Relaxed structures from a DFT study of Cr(CO)6 adsorbed on TiN(111), with a full layer of NH in the places of the next N

They can include metastable forms and reference structures, such as a clean host or a free molecule. Learned potentials proposed many of the starting structures, and made any amorphous part.

A slab (C6CrH12N48O18Ti48), relaxed in r2SCAN+rVV10 with the first 48 atoms held:
133
Lattice="10.3475 0 0 -5.1737 8.9612 0 0 0 31" pbc="T T F"
O 1.725 0 5
O 6.898 0 5
O -0.862 1.494 5
O 4.311 1.494 5
O 1.725 2.987 5
O 6.898 2.987 5
O -0.862 4.481 5
O 4.311 4.481 5
O -3.449 5.974 5
O 1.725 5.974 5
O -0.862 7.468 5
O 4.311 7.468 5
Ti 3.449 0 5.95
Ti 8.623 0 5.95
Ti 0.862 1.494 5.95
Ti 6.036 1.494 5.95
Ti -1.725 2.987 5.95
Ti 3.449 2.987 5.95
Ti 0.862 4.481 5.95
Ti 6.036 4.481 5.95
Ti -1.725 5.974 5.95
Ti 3.449 5.974 5.95
Ti -4.311 7.468 5.95
Ti 0.862 7.468 5.95
N 0 0 7.17
N 5.174 0 7.17
N 2.587 1.494 7.17
N 7.761 1.494 7.17
N 0 2.987 7.17
N 5.174 2.987 7.17
N -2.587 4.481 7.17
N 2.587 4.481 7.17
N 0 5.974 7.17
N 5.174 5.974 7.17
N -2.587 7.468 7.17
N 2.587 7.468 7.17
Ti 1.725 0 8.389
Ti 6.898 0 8.389
Ti -0.862 1.494 8.389
Ti 4.311 1.494 8.389
Ti 1.725 2.987 8.389
Ti 6.898 2.987 8.389
Ti -0.862 4.481 8.389
Ti 4.311 4.481 8.389
Ti -3.449 5.974 8.389
Ti 1.725 5.974 8.389
Ti -0.862 7.468 8.389
Ti 4.311 7.468 8.389
N 3.449 0 9.61
N 8.623 0.001 9.61
N 0.862 1.494 9.61
N 6.036 1.494 9.611
N -1.725 2.988 9.611
N 3.45 2.988 9.61
N 0.862 4.481 9.611
N 6.037 4.481 9.611
N -1.725 5.974 9.611
N 3.45 5.974 9.61
N -4.311 7.468 9.611
N 0.862 7.468 9.61
Ti 0 0.001 10.833
Ti 5.174 0.001 10.834
Ti 2.587 1.494 10.832
Ti 7.761 1.494 10.836
Ti 0 2.989 10.836
Ti 5.175 2.988 10.836
Ti -2.586 4.481 10.838
Ti 2.587 4.482 10.833
Ti 0 5.975 10.836
Ti 5.175 5.975 10.835
Ti -2.587 7.468 10.836
Ti 2.587 7.469 10.832
N 1.724 0 12.05
N 6.898 0.001 12.05
N -0.862 1.494 12.05
N 4.312 1.494 12.05
N 1.725 2.988 12.05
N 6.898 2.987 12.054
N -0.862 4.481 12.054
N 4.312 4.481 12.05
N -3.449 5.975 12.054
N 1.725 5.974 12.05
N -0.862 7.468 12.05
N 4.312 7.469 12.05
Ti 3.453 0.005 13.281
Ti 8.626 0.002 13.281
Ti 0.865 1.496 13.281
Ti 6.039 1.498 13.288
Ti -1.722 2.99 13.288
Ti 3.449 2.991 13.281
Ti 0.863 4.484 13.288
Ti 6.037 4.485 13.288
Ti -1.722 5.979 13.288
Ti 3.449 5.977 13.281
Ti -4.309 7.471 13.288
Ti 0.865 7.473 13.281
N 0 0.002 14.356
N 5.174 0 14.356
N 2.587 1.494 14.354
N 7.761 1.492 14.353
N 0.002 2.987 14.354
N 5.173 2.987 14.353
N -2.587 4.481 14.362
N 2.588 4.481 14.356
N 0.002 5.976 14.354
N 5.173 5.976 14.353
N -2.587 7.471 14.353
N 2.587 7.469 14.354
H 10.334 0.005 15.37
H 2.581 1.485 15.368
H 7.774 1.46 15.366
H 0.006 2.951 15.367
H 5.138 2.981 15.366
H 2.598 4.472 15.37
H 7.755 4.471 15.378
H 0.005 5.993 15.367
H 5.138 5.962 15.366
H -2.574 7.482 15.367
H 2.582 7.459 15.368
H -0.013 8.939 15.37
O 9.02 2.254 17.345
O 5.18 4.47 17.342
O -1.332 6.67 17.349
C 8.524 3.1 17.934
C 6.16 4.465 17.932
C -1.825 5.823 17.938
Cr 7.732 4.46 18.992
C 6.956 3.119 20.083
C -1.075 4.456 20.096
C 6.958 5.796 20.09
O 6.488 2.309 20.739
O 6.491 6.603 20.75
O -0.146 4.454 20.759

A slab (C6CrH12N48O18Ti48), relaxed in r2SCAN+rVV10 with the first 48 atoms held:
133
Lattice="10.3475 0 0 -5.1737 8.9612 0 0 0 31" pbc="T T F"
O 1.725 0 5
O 6.898 0 5
O -0.862 1.494 5
O 4.311 1.494 5
O 1.725 2.987 5
O 6.898 2.987 5
O -0.862 4.481 5
O 4.311 4.481 5
O -3.449 5.974 5
O 1.725 5.974 5
O -0.862 7.468 5
O 4.311 7.468 5
Ti 3.449 0 5.95
Ti 8.623 0 5.95
Ti 0.862 1.494 5.95
Ti 6.036 1.494 5.95
Ti -1.725 2.987 5.95
Ti 3.449 2.987 5.95
Ti 0.862 4.481 5.95
Ti 6.036 4.481 5.95
Ti -1.725 5.974 5.95
Ti 3.449 5.974 5.95
Ti -4.311 7.468 5.95
Ti 0.862 7.468 5.95
N 0 0 7.17
N 5.174 0 7.17
N 2.587 1.494 7.17
N 7.761 1.494 7.17
N 0 2.987 7.17
N 5.174 2.987 7.17
N -2.587 4.481 7.17
N 2.587 4.481 7.17
N 0 5.974 7.17
N 5.174 5.974 7.17
N -2.587 7.468 7.17
N 2.587 7.468 7.17
Ti 1.725 0 8.389
Ti 6.898 0 8.389
Ti -0.862 1.494 8.389
Ti 4.311 1.494 8.389
Ti 1.725 2.987 8.389
Ti 6.898 2.987 8.389
Ti -0.862 4.481 8.389
Ti 4.311 4.481 8.389
Ti -3.449 5.974 8.389
Ti 1.725 5.974 8.389
Ti -0.862 7.468 8.389
Ti 4.311 7.468 8.389
N 3.45 0 9.611
N 8.623 0 9.611
N 0.863 1.494 9.61
N 6.036 1.493 9.611
N -1.725 2.987 9.61
N 3.45 2.987 9.611
N 0.863 4.481 9.61
N 6.036 4.481 9.61
N -1.724 5.975 9.611
N 3.449 5.975 9.61
N -4.311 7.468 9.61
N 0.862 7.468 9.611
Ti 0.002 0.001 10.834
Ti 5.175 0.001 10.839
Ti 2.587 1.494 10.835
Ti 7.761 1.495 10.836
Ti 0.001 2.988 10.832
Ti 5.175 2.988 10.835
Ti -2.587 4.481 10.833
Ti 2.587 4.482 10.833
Ti 0.001 5.975 10.835
Ti 5.175 5.975 10.832
Ti -2.586 7.469 10.836
Ti 2.587 7.468 10.835
N -0.861 1.494 12.05
N 1.725 2.987 12.05
N -0.861 4.481 12.049
N 4.312 4.481 12.049
N -3.449 5.975 12.05
N 4.312 7.468 12.049
N 1.725 0 12.053
N 6.898 0 12.054
N 4.313 1.493 12.054
N 6.899 2.987 12.052
N 1.725 5.975 12.052
N -0.861 7.469 12.054
Ti 3.449 0.004 13.292
Ti 8.623 0.004 13.28
Ti 0.862 1.496 13.284
Ti 6.04 1.5 13.292
Ti -1.722 2.994 13.283
Ti 3.453 2.989 13.28
Ti 0.867 4.482 13.283
Ti 6.041 4.486 13.283
Ti -1.721 5.98 13.28
Ti 3.452 5.974 13.283
Ti -4.312 7.473 13.284
Ti 0.866 7.469 13.291
N 5.175 0.001 14.364
N 10.345 0.001 14.356
N 2.586 1.495 14.353
N 7.763 1.496 14.352
N 0.001 2.988 14.356
N 5.176 2.991 14.352
N -2.584 4.485 14.355
N 2.59 4.479 14.355
N 0.002 5.973 14.352
N 5.174 5.975 14.356
N -2.588 7.468 14.354
N 2.589 7.467 14.352
H 2.571 1.516 15.367
H 7.793 1.483 15.365
H -0.004 2.979 15.371
H 5.147 3.007 15.365
H -2.582 4.488 15.37
H 2.591 4.456 15.37
H -0.026 5.937 15.365
H 5.169 5.965 15.371
H -2.602 7.428 15.367
H 2.619 7.46 15.365
H -0.004 8.952 15.379
H 5.149 8.952 15.37
O 3.971 2.187 17.345
O 2.644 8.951 17.328
O -1.2 6.753 17.351
C 4.474 1.347 17.938
C -0.699 7.594 17.942
C 1.668 8.952 17.924
Cr 0.102 8.953 18.993
C 6.06 1.335 20.076
C 0.887 7.616 20.083
C -1.429 8.955 20.109
O 6.535 2.146 20.725
O 1.361 6.808 20.736
O -2.354 8.956 20.78

A slab (C6CrH12N48O18Ti48), relaxed in r2SCAN+rVV10 with the first 48 atoms held:
133
Lattice="10.3475 0 0 -5.1737 8.9612 0 0 0 31" pbc="T T F"
O 1.725 0 5
O 6.898 0 5
O -0.862 1.494 5
O 4.311 1.494 5
O 1.725 2.987 5
O 6.898 2.987 5
O -0.862 4.481 5
O 4.311 4.481 5
O -3.449 5.974 5
O 1.725 5.974 5
O -0.862 7.468 5
O 4.311 7.468 5
Ti 3.449 0 5.95
Ti 8.623 0 5.95
Ti 0.862 1.494 5.95
Ti 6.036 1.494 5.95
Ti -1.725 2.987 5.95
Ti 3.449 2.987 5.95
Ti 0.862 4.481 5.95
Ti 6.036 4.481 5.95
Ti -1.725 5.974 5.95
Ti 3.449 5.974 5.95
Ti -4.311 7.468 5.95
Ti 0.862 7.468 5.95
N 0 0 7.17
N 5.174 0 7.17
N 2.587 1.494 7.17
N 7.761 1.494 7.17
N 0 2.987 7.17
N 5.174 2.987 7.17
N -2.587 4.481 7.17
N 2.587 4.481 7.17
N 0 5.974 7.17
N 5.174 5.974 7.17
N -2.587 7.468 7.17
N 2.587 7.468 7.17
Ti 1.725 0 8.389
Ti 6.898 0 8.389
Ti -0.862 1.494 8.389
Ti 4.311 1.494 8.389
Ti 1.725 2.987 8.389
Ti 6.898 2.987 8.389
Ti -0.862 4.481 8.389
Ti 4.311 4.481 8.389
Ti -3.449 5.974 8.389
Ti 1.725 5.974 8.389
Ti -0.862 7.468 8.389
Ti 4.311 7.468 8.389
N 3.449 0 9.611
N 8.623 0 9.61
N 0.863 1.494 9.611
N 6.036 1.494 9.611
N -1.725 2.987 9.611
N 3.449 2.987 9.611
N 0.862 4.481 9.611
N 6.036 4.481 9.611
N -1.725 5.974 9.611
N 3.449 5.974 9.61
N -4.311 7.468 9.61
N 0.862 7.468 9.611
Ti 0 0.001 10.834
Ti 5.174 0.001 10.836
Ti 2.587 1.495 10.836
Ti 7.761 1.494 10.835
Ti 0 2.988 10.834
Ti 5.175 2.988 10.836
Ti -2.586 4.481 10.834
Ti 2.587 4.482 10.835
Ti 0 5.975 10.834
Ti 5.174 5.975 10.834
Ti -2.587 7.468 10.835
Ti 2.587 7.469 10.834
N 1.724 0 12.051
N 6.899 0 12.051
N -0.862 1.494 12.051
N 4.311 1.494 12.053
N 1.724 2.988 12.051
N 6.899 2.987 12.052
N -0.862 4.481 12.051
N 4.312 4.481 12.051
N -3.449 5.974 12.051
N 1.724 5.974 12.05
N -0.863 7.468 12.051
N 4.311 7.468 12.05
Ti 3.45 0.003 13.287
Ti 8.624 0.003 13.285
Ti 0.862 1.496 13.284
Ti 6.038 1.497 13.287
Ti -1.724 2.991 13.286
Ti 3.451 2.992 13.286
Ti 0.865 4.483 13.285
Ti 6.038 4.487 13.284
Ti -1.722 5.979 13.285
Ti 3.452 5.978 13.284
Ti -4.31 7.472 13.283
Ti 0.866 7.47 13.282
N 0.001 0 14.355
N 5.173 0 14.354
N 2.587 1.496 14.355
N 7.761 1.495 14.354
N 0 2.987 14.356
N 5.175 2.988 14.356
N -2.587 4.482 14.356
N 2.586 4.482 14.351
N 0.001 5.975 14.356
N 5.174 5.975 14.356
N -2.586 7.467 14.352
N 2.587 7.469 14.356
H 2.559 1.493 15.368
H 7.759 1.466 15.367
H -0.009 2.977 15.371
H 5.183 2.998 15.369
H 2.594 4.49 15.365
H 7.756 4.475 15.371
H -0.001 5.963 15.37
H 5.159 5.966 15.37
H -2.616 7.458 15.365
H 2.584 7.467 15.37
H 0.007 8.927 15.366
H 5.176 8.944 15.37
O 6.594 0.596 17.386
O 3.775 3.975 17.387
O -2.958 8.791 17.358
C 2.974 0.448 17.952
C 5.668 0.921 17.973
C 3.924 3.005 17.974
Cr 4.178 1.447 19.023
C 2.714 1.967 20.107
C 5.35 2.43 20.141
C -0.738 8.873 20.105
O 1.827 2.28 20.755
O 6.057 3.025 20.812
O -0.583 7.945 20.752

A slab (C6CrH12N48O18Ti48), relaxed in r2SCAN+rVV10 with the first 48 atoms held:
133
Lattice="10.3475 0 0 -5.1737 8.9612 0 0 0 31" pbc="T T F"
O 1.725 0 5
O 6.898 0 5
O -0.862 1.494 5
O 4.311 1.494 5
O 1.725 2.987 5
O 6.898 2.987 5
O -0.862 4.481 5
O 4.311 4.481 5
O -3.449 5.974 5
O 1.725 5.974 5
O -0.862 7.468 5
O 4.311 7.468 5
Ti 3.449 0 5.95
Ti 8.623 0 5.95
Ti 0.862 1.494 5.95
Ti 6.036 1.494 5.95
Ti -1.725 2.987 5.95
Ti 3.449 2.987 5.95
Ti 0.862 4.481 5.95
Ti 6.036 4.481 5.95
Ti -1.725 5.974 5.95
Ti 3.449 5.974 5.95
Ti -4.311 7.468 5.95
Ti 0.862 7.468 5.95
N 0 0 7.17
N 5.174 0 7.17
N 2.587 1.494 7.17
N 7.761 1.494 7.17
N 0 2.987 7.17
N 5.174 2.987 7.17
N -2.587 4.481 7.17
N 2.587 4.481 7.17
N 0 5.974 7.17
N 5.174 5.974 7.17
N -2.587 7.468 7.17
N 2.587 7.468 7.17
Ti 1.725 0 8.389
Ti 6.898 0 8.389
Ti -0.862 1.494 8.389
Ti 4.311 1.494 8.389
Ti 1.725 2.987 8.389
Ti 6.898 2.987 8.389
Ti -0.862 4.481 8.389
Ti 4.311 4.481 8.389
Ti -3.449 5.974 8.389
Ti 1.725 5.974 8.389
Ti -0.862 7.468 8.389
Ti 4.311 7.468 8.389
N 3.449 0 9.611
N 8.623 0 9.611
N 0.862 1.494 9.611
N 6.036 1.494 9.61
N -1.724 2.987 9.611
N 3.449 2.987 9.611
N 0.863 4.481 9.611
N 6.036 4.481 9.61
N -1.724 5.974 9.61
N 3.449 5.974 9.61
N -4.311 7.468 9.611
N 0.862 7.468 9.611
Ti 0 0.002 10.836
Ti 5.174 0.002 10.834
Ti 2.587 1.494 10.836
Ti 7.761 1.494 10.835
Ti 0.001 2.988 10.836
Ti 5.176 2.988 10.834
Ti -2.587 4.482 10.834
Ti 2.587 4.482 10.835
Ti 0 5.975 10.834
Ti 5.174 5.974 10.834
Ti -2.586 7.468 10.835
Ti 2.588 7.468 10.834
N 1.724 0.001 12.053
N 6.898 0 12.051
N -0.862 1.494 12.053
N 4.312 1.494 12.05
N 1.724 2.987 12.053
N 6.898 2.988 12.051
N -0.862 4.481 12.051
N 4.312 4.481 12.051
N -3.449 5.973 12.051
N 1.725 5.975 12.052
N -0.862 7.467 12.051
N 4.311 7.468 12.051
Ti 3.451 0 13.284
Ti 8.622 0.006 13.284
Ti 0.864 1.497 13.294
Ti 6.035 1.498 13.285
Ti -1.724 2.99 13.281
Ti 3.452 2.992 13.28
Ti 0.868 4.485 13.285
Ti 6.038 4.484 13.287
Ti -1.722 5.975 13.285
Ti 3.453 5.98 13.286
Ti -4.308 7.471 13.281
Ti 0.864 7.471 13.283
N -0.002 0.002 14.355
N 5.173 0.001 14.356
N 2.588 1.492 14.354
N 7.758 1.494 14.35
N 0.002 2.989 14.356
N 5.173 2.987 14.357
N -2.586 4.48 14.357
N 2.588 4.483 14.352
N 0.001 5.974 14.356
N 5.175 5.976 14.357
N -2.585 7.467 14.351
N 2.588 7.47 14.357
H 2.62 1.488 15.366
H 7.746 1.506 15.364
H -0.028 3.008 15.369
H 5.156 2.985 15.371
H 2.604 4.464 15.366
H 7.755 4.458 15.371
H -0.007 5.969 15.371
H 5.183 5.973 15.372
H -2.605 7.438 15.363
H 2.579 7.456 15.371
H 5.151 8.923 15.368
H -0.001 8.952 15.37
O 8.803 2.288 17.384
O 2.79 3.028 17.381
O -3.917 7.826 17.364
C -0.632 1.933 17.976
C 2.044 2.394 17.973
C -4.071 8.791 17.959
Cr 0.843 1.374 19.027
C 10.006 0.371 20.115
C 2.3 0.832 20.111
C 0.579 2.885 20.14
O 3.182 0.504 20.759
O 0.419 3.798 20.807
O 4.117 8.724 20.765

A slab (C6CrH12N48O18Ti48), relaxed in rev-vdW-DF2 with the first 48 atoms held:
133
Lattice="10.362 0 0 -5.181 8.9737 0 0 0 31.0434" pbc="T T F"
O 1.727 0 5.007
O 6.908 0 5.007
O -0.863 1.496 5.007
O 4.317 1.496 5.007
O 1.727 2.991 5.007
O 6.908 2.991 5.007
O -0.863 4.487 5.007
O 4.317 4.487 5.007
O -3.454 5.982 5.007
O 1.727 5.982 5.007
O -0.863 7.479 5.007
O 4.317 7.479 5.007
Ti 3.454 0 5.958
Ti 8.635 0 5.958
Ti 0.863 1.496 5.958
Ti 6.045 1.496 5.958
Ti -1.727 2.991 5.958
Ti 3.454 2.991 5.958
Ti 0.863 4.487 5.958
Ti 6.045 4.487 5.958
Ti -1.727 5.982 5.958
Ti 3.454 5.982 5.958
Ti -4.317 7.479 5.958
Ti 0.863 7.479 5.958
N 0 0 7.18
N 5.181 0 7.18
N 2.591 1.496 7.18
N 7.772 1.496 7.18
N 0 2.991 7.18
N 5.181 2.991 7.18
N -2.591 4.487 7.18
N 2.591 4.487 7.18
N 0 5.982 7.18
N 5.181 5.982 7.18
N -2.591 7.479 7.18
N 2.591 7.479 7.18
Ti 1.727 0 8.401
Ti 6.908 0 8.401
Ti -0.863 1.496 8.401
Ti 4.317 1.496 8.401
Ti 1.727 2.991 8.401
Ti 6.908 2.991 8.401
Ti -0.863 4.487 8.401
Ti 4.317 4.487 8.401
Ti -3.454 5.982 8.401
Ti 1.727 5.982 8.401
Ti -0.863 7.479 8.401
Ti 4.317 7.479 8.401
N 3.454 0 9.623
N 8.635 0.001 9.623
N 0.863 1.496 9.623
N 6.045 1.496 9.623
N -1.727 2.992 9.624
N 3.454 2.992 9.624
N 0.863 4.487 9.624
N 6.045 4.487 9.624
N -1.727 5.983 9.624
N 3.454 5.983 9.623
N -4.317 7.479 9.623
N 0.863 7.479 9.623
Ti 0.001 0.002 10.849
Ti 5.182 0.002 10.849
Ti 2.591 1.498 10.848
Ti 2.591 4.489 10.85
Ti 2.591 7.48 10.848
Ti 7.772 1.497 10.851
Ti 0.001 2.993 10.851
Ti 5.182 2.993 10.851
Ti -2.59 4.488 10.853
Ti 0.001 5.984 10.851
Ti 5.182 5.984 10.851
Ti -2.59 7.48 10.851
N 1.726 0.001 12.066
N 6.908 0.001 12.067
N -0.863 1.496 12.066
N 4.318 1.496 12.067
N 1.727 2.993 12.067
N 6.908 2.991 12.069
N -0.863 4.488 12.069
N 4.317 4.488 12.066
N -3.454 5.984 12.069
N 1.727 5.983 12.067
N -0.863 7.479 12.066
N 4.318 7.479 12.067
Ti 3.457 0.005 13.296
Ti 8.637 0.002 13.297
Ti 0.866 1.497 13.297
Ti 6.047 1.5 13.304
Ti -1.725 2.993 13.301
Ti 3.454 2.995 13.297
Ti 0.863 4.49 13.304
Ti 6.045 4.49 13.302
Ti -1.725 5.987 13.301
Ti 3.453 5.985 13.297
Ti -4.316 7.48 13.303
Ti 0.865 7.483 13.296
N 0 0.002 14.382
N 5.18 0 14.381
N 2.591 1.496 14.38
N 7.772 1.495 14.379
N 0 2.991 14.38
N 5.18 2.992 14.38
N -2.591 4.488 14.384
N 2.591 4.488 14.382
N 0.001 5.984 14.379
N 5.18 5.984 14.379
N -2.59 7.481 14.378
N 2.591 7.479 14.38
H 10.351 0.004 15.405
H 2.586 1.488 15.404
H 7.788 1.471 15.401
H 0 2.957 15.402
H 5.15 2.991 15.402
H 2.598 4.48 15.406
H 7.769 4.48 15.408
H 0.002 6.004 15.402
H 5.148 5.97 15.401
H -2.574 7.494 15.4
H 2.585 7.472 15.404
H -0.011 8.957 15.405
O -1.373 6.729 17.443
O 8.97 2.31 17.475
O 5.166 4.509 17.479
C 8.493 3.163 18.086
C 6.143 4.521 18.09
C -1.861 5.888 18.061
Cr 7.722 4.538 19.147
C -1.077 4.551 20.228
C -3.405 5.896 20.234
C 6.96 3.213 20.277
O -0.128 4.559 20.88
O -3.867 6.721 20.89
O 6.499 2.412 20.962

A slab (C6CrH12N48O18Ti48), relaxed in vdW-DF2 with the first 48 atoms held:
133
Lattice="10.6041 0 0 -5.3021 9.1834 0 0 0 31.7688" pbc="T T F"
O 1.768 0 5.124
O 7.069 0 5.124
O -0.883 1.531 5.124
O 4.418 1.531 5.124
O 1.768 3.061 5.124
O 7.069 3.061 5.124
O -0.883 4.592 5.124
O 4.418 4.592 5.124
O -3.535 6.122 5.124
O 1.768 6.122 5.124
O -0.883 7.653 5.124
O 4.418 7.653 5.124
Ti 3.534 0 6.098
Ti 8.837 0 6.098
Ti 0.883 1.531 6.098
Ti 6.186 1.531 6.098
Ti -1.768 3.061 6.098
Ti 3.534 3.061 6.098
Ti 0.883 4.592 6.098
Ti 6.186 4.592 6.098
Ti -1.768 6.122 6.098
Ti 3.534 6.122 6.098
Ti -4.418 7.653 6.098
Ti 0.883 7.653 6.098
N 0 0 7.348
N 5.302 0 7.348
N 2.651 1.531 7.348
N 7.953 1.531 7.348
N 0 3.061 7.348
N 5.302 3.061 7.348
N -2.651 4.592 7.348
N 2.651 4.592 7.348
N 0 6.122 7.348
N 5.302 6.122 7.348
N -2.651 7.653 7.348
N 2.651 7.653 7.348
Ti 1.768 0 8.597
Ti 7.069 0 8.597
Ti -0.883 1.531 8.597
Ti 4.418 1.531 8.597
Ti 1.768 3.061 8.597
Ti 7.069 3.061 8.597
Ti -0.883 4.592 8.597
Ti 4.418 4.592 8.597
Ti -3.535 6.122 8.597
Ti 1.768 6.122 8.597
Ti -0.883 7.653 8.597
Ti 4.418 7.653 8.597
N 3.535 0 9.847
N 8.837 0.001 9.847
N 0.883 1.531 9.847
N 6.186 1.531 9.847
N -1.767 3.062 9.848
N 3.535 3.062 9.847
N 0.884 4.592 9.847
N 6.186 4.592 9.848
N -1.767 6.122 9.848
N 3.535 6.122 9.847
N -4.418 7.653 9.847
N 0.884 7.653 9.847
Ti 0.001 0.001 11.102
Ti 5.302 0.001 11.102
Ti 2.651 1.532 11.1
Ti 7.953 1.532 11.104
Ti 0.001 3.063 11.104
Ti 5.303 3.062 11.103
Ti -2.65 4.593 11.105
Ti 2.651 4.593 11.102
Ti 0.001 6.123 11.104
Ti 5.303 6.124 11.104
Ti -2.651 7.654 11.104
Ti 2.652 7.654 11.1
N 1.767 0 12.345
N 7.069 0 12.345
N -0.884 1.53 12.344
N 4.419 1.53 12.345
N 1.767 3.062 12.345
N 7.069 3.061 12.348
N -0.883 4.592 12.348
N 4.418 4.592 12.344
N -3.535 6.123 12.348
N 1.767 6.122 12.346
N -0.884 7.653 12.345
N 4.419 7.653 12.345
Ti 3.537 0.004 13.612
Ti 8.84 0.001 13.612
Ti 0.886 1.532 13.612
Ti 6.188 1.535 13.62
Ti -1.766 3.063 13.615
Ti 3.534 3.064 13.612
Ti 0.883 4.595 13.621
Ti 6.186 4.595 13.615
Ti -1.766 6.126 13.615
Ti 3.534 6.125 13.612
Ti -4.416 7.654 13.621
Ti 0.886 7.658 13.612
N -0.001 0.001 14.695
N 5.301 -0.001 14.695
N 2.651 1.531 14.693
N 7.953 1.529 14.692
N 0 3.06 14.693
N 5.301 3.06 14.692
N -2.651 4.592 14.697
N 2.652 4.592 14.695
N 0.001 6.123 14.693
N 5.301 6.123 14.693
N -2.651 7.654 14.693
N 2.651 7.653 14.693
H 10.595 0.007 15.715
H 2.648 1.526 15.712
H 7.971 1.507 15.71
H 0.001 3.03 15.711
H 5.272 3.065 15.71
H 2.662 4.587 15.715
H 7.951 4.587 15.717
H -0.001 6.144 15.712
H 5.274 6.109 15.711
H 2.649 7.648 15.712
H -2.632 7.664 15.711
H -0.009 9.169 15.715
O 9.217 2.304 17.761
O 5.316 4.551 17.756
O -1.4 6.783 17.774
C 8.72 3.144 18.376
C 6.292 4.543 18.372
C -1.89 5.938 18.387
Cr 7.902 4.534 19.479
C 7.096 3.143 20.593
C -1.116 4.528 20.624
C 7.095 5.908 20.615
O 6.619 2.322 21.245
O -0.181 4.524 21.296
O 6.618 6.716 21.281
